Relaxed structures from a DFT study of the etch step *ZnF2 + HCl(g) → *ZnF2-Cl + H (on 1 F) (HCl splitting its H-Cl bond) on fluorinated wurtzite ZnO(0001), with 5.6 bridging F per nm²

They can include metastable forms, forms that only their symmetry keeps from distorting, and reference structures, such as a clean host or a free molecule. Many lattices were held, and may come from another functional. Learned potentials proposed many of the starting structures, and made any amorphous part.

A slab (6 F, 6 H, 48 O and 48 Zn atoms), relaxed in r2SCAN+rVV10 with the first 54 atoms held:
108
Lattice="11.174 0 0 -5.587 9.677 0 0 0 25" pbc="T T F"
H 0.863 1.576 6
H 6.45 1.576 6
H 0.863 4.802 6
H 6.45 4.801 6
H 0.863 8.027 6
H 6.45 8.027 6
O 0.86 1.577 6.964
O 6.447 1.577 6.964
O 3.672 3.197 6.997
O 9.259 3.197 6.997
O 0.86 4.803 6.964
O 6.447 4.803 6.964
O -1.915 6.423 6.997
O 3.672 6.423 6.997
O 0.86 8.028 6.964
O 6.447 8.029 6.964
O -1.915 9.648 6.997
O 3.672 9.649 6.997
Zn 4.475 1.585 7.592
Zn 10.062 1.585 7.592
Zn 1.898 3.19 7.626
Zn 7.486 3.19 7.626
Zn -1.112 4.81 7.592
Zn 4.475 4.81 7.592
Zn -3.689 6.416 7.626
Zn 1.899 6.416 7.626
Zn -1.112 8.036 7.592
Zn 4.475 8.036 7.592
Zn -3.689 9.642 7.626
Zn 1.898 9.642 7.626
O 4.606 1.587 9.586
O 10.193 1.587 9.586
O 1.751 3.179 9.559
O 7.339 3.179 9.559
O -0.981 4.812 9.586
O 4.606 4.812 9.586
O 1.752 6.405 9.559
O 7.339 6.405 9.559
O -0.981 8.038 9.586
O 4.606 8.038 9.586
O -3.836 9.63 9.559
O 1.751 9.63 9.559
Zn 3.638 3.2 10.166
Zn 9.225 3.2 10.166
Zn -1.949 6.425 10.166
Zn 3.638 6.425 10.166
Zn -1.949 9.651 10.166
Zn 3.638 9.651 10.166
Zn 0.864 1.565 10.272
Zn 6.451 1.565 10.272
Zn 0.864 4.791 10.272
Zn 6.451 4.79 10.272
Zn 0.864 8.016 10.272
Zn 6.451 8.016 10.272
O 3.583 3.193 12.13
O 9.17 3.193 12.13
O -2.007 6.42 12.131
O 3.58 6.419 12.13
O -2.002 9.646 12.13
O 3.585 9.646 12.13
O 0.888 1.574 12.234
O 6.474 1.574 12.234
O 0.883 4.802 12.233
O 6.471 4.802 12.233
O 0.884 8.028 12.233
O 6.472 8.028 12.233
Zn 4.559 1.581 12.688
Zn 10.146 1.582 12.686
Zn -1.035 4.807 12.687
Zn 4.554 4.807 12.686
Zn -1.032 8.032 12.687
Zn 4.555 8.032 12.686
Zn 1.781 3.19 12.959
Zn 7.367 3.19 12.96
Zn 1.778 6.416 12.962
Zn 7.364 6.416 12.963
Zn -3.803 9.638 12.963
Zn 1.785 9.638 12.963
O 4.53 1.58 14.619
O 10.117 1.579 14.617
O -1.061 4.806 14.619
O 4.526 4.807 14.617
O -1.058 8.031 14.618
O 4.53 8.03 14.616
O 1.802 3.193 14.967
O 7.387 3.192 14.97
O 1.799 6.417 14.97
O 7.386 6.416 14.972
O -3.785 9.642 14.972
O 1.803 9.641 14.971
Zn 3.715 3.194 15.307
Zn 9.302 3.191 15.306
Zn -1.874 6.42 15.307
Zn 3.712 6.42 15.307
Zn -1.869 9.644 15.309
Zn 3.718 9.642 15.308
Zn 0.689 1.58 15.545
Zn 6.274 1.58 15.547
Zn 0.685 4.803 15.547
Zn 6.269 4.804 15.549
Zn 0.687 8.029 15.553
Zn 6.273 8.028 15.552
F -0.285 3.19 16.642
F 5.296 3.196 16.644
F -0.288 6.419 16.644
F 5.296 6.419 16.645
F -0.285 9.642 16.644
F 5.298 9.639 16.644

A slab (1 Cl, 6 F, 7 H, 48 O and 48 Zn atoms), relaxed in r2SCAN+rVV10 with the first 54 atoms held:
110
Lattice="11.174 0 0 -5.587 9.677 0 0 0 25" pbc="T T F"
H 0.863 1.576 6
H 6.45 1.576 6
H 0.863 4.802 6
H 6.45 4.801 6
H 0.863 8.027 6
H 6.45 8.027 6
O 0.86 1.577 6.964
O 6.447 1.577 6.964
O 3.672 3.197 6.997
O 9.259 3.197 6.997
O 0.86 4.803 6.964
O 6.447 4.803 6.964
O -1.915 6.423 6.997
O 3.672 6.423 6.997
O 0.86 8.028 6.964
O 6.447 8.029 6.964
O -1.915 9.648 6.997
O 3.672 9.649 6.997
Zn 4.475 1.585 7.592
Zn 10.062 1.585 7.592
Zn 1.898 3.19 7.626
Zn 7.486 3.19 7.626
Zn -1.112 4.81 7.592
Zn 4.475 4.81 7.592
Zn -3.689 6.416 7.626
Zn 1.899 6.416 7.626
Zn -1.112 8.036 7.592
Zn 4.475 8.036 7.592
Zn -3.689 9.642 7.626
Zn 1.898 9.642 7.626
O 4.606 1.587 9.586
O 10.193 1.587 9.586
O 1.751 3.179 9.559
O 7.339 3.179 9.559
O -0.981 4.812 9.586
O 4.606 4.812 9.586
O 1.752 6.405 9.559
O 7.339 6.405 9.559
O -0.981 8.038 9.586
O 4.606 8.038 9.586
O -3.836 9.63 9.559
O 1.751 9.63 9.559
Zn 3.638 3.2 10.166
Zn 9.225 3.2 10.166
Zn -1.949 6.425 10.166
Zn 3.638 6.425 10.166
Zn -1.949 9.651 10.166
Zn 3.638 9.651 10.166
Zn 0.864 1.565 10.272
Zn 6.451 1.565 10.272
Zn 0.864 4.791 10.272
Zn 6.451 4.79 10.272
Zn 0.864 8.016 10.272
Zn 6.451 8.016 10.272
O 3.58 3.191 12.121
O -1.996 6.409 12.147
O 3.599 6.414 12.133
O -1.99 9.647 12.116
O 0.894 1.566 12.229
O 6.446 1.554 12.219
O 9.198 3.189 12.178
O 0.881 4.835 12.229
O 6.43 4.82 12.228
O 6.473 8.002 12.218
O 0.888 8.058 12.226
O 3.609 9.676 12.15
Zn 4.532 1.586 12.728
Zn -1.009 4.828 12.732
Zn -1.029 8.044 12.696
Zn 4.562 8.034 12.682
Zn 10.192 1.572 12.762
Zn 4.523 4.786 12.757
Zn 1.782 3.203 12.94
Zn 7.313 3.189 12.855
Zn 1.794 6.455 12.929
Zn -3.79 9.613 12.917
Zn 7.367 6.406 12.97
Zn 1.797 9.654 12.972
O 4.498 1.589 14.649
O 4.541 8.03 14.607
O -1.059 8.051 14.619
O 4.435 4.731 14.694
O -1.011 4.78 14.721
O -0.929 1.628 14.763
O 7.328 3.183 14.847
O 1.694 3.242 14.89
O 1.824 6.533 14.927
O -3.766 9.51 14.884
O 7.448 0.023 14.969
Zn 9.198 3.182 15.002
O 7.402 6.344 14.972
Zn -1.863 6.442 15.339
Zn 3.726 6.421 15.307
Zn 3.77 9.647 15.351
Zn -1.879 9.652 15.377
Zn 6.263 1.585 15.545
Zn 3.619 3.117 15.49
Zn 0.803 4.939 15.485
Zn 6.287 7.968 15.545
Zn 0.898 1.46 15.572
Zn 6.232 4.77 15.552
Zn 0.693 8.098 15.553
F 5.307 6.416 16.64
F -0.296 6.513 16.634
F -0.222 9.638 16.649
F 5.454 3.189 16.673
F 5.329 9.557 16.66
Cl 2.482 1.801 17.384
F 1.238 4.384 17.501
H 1.663 3.509 17.571
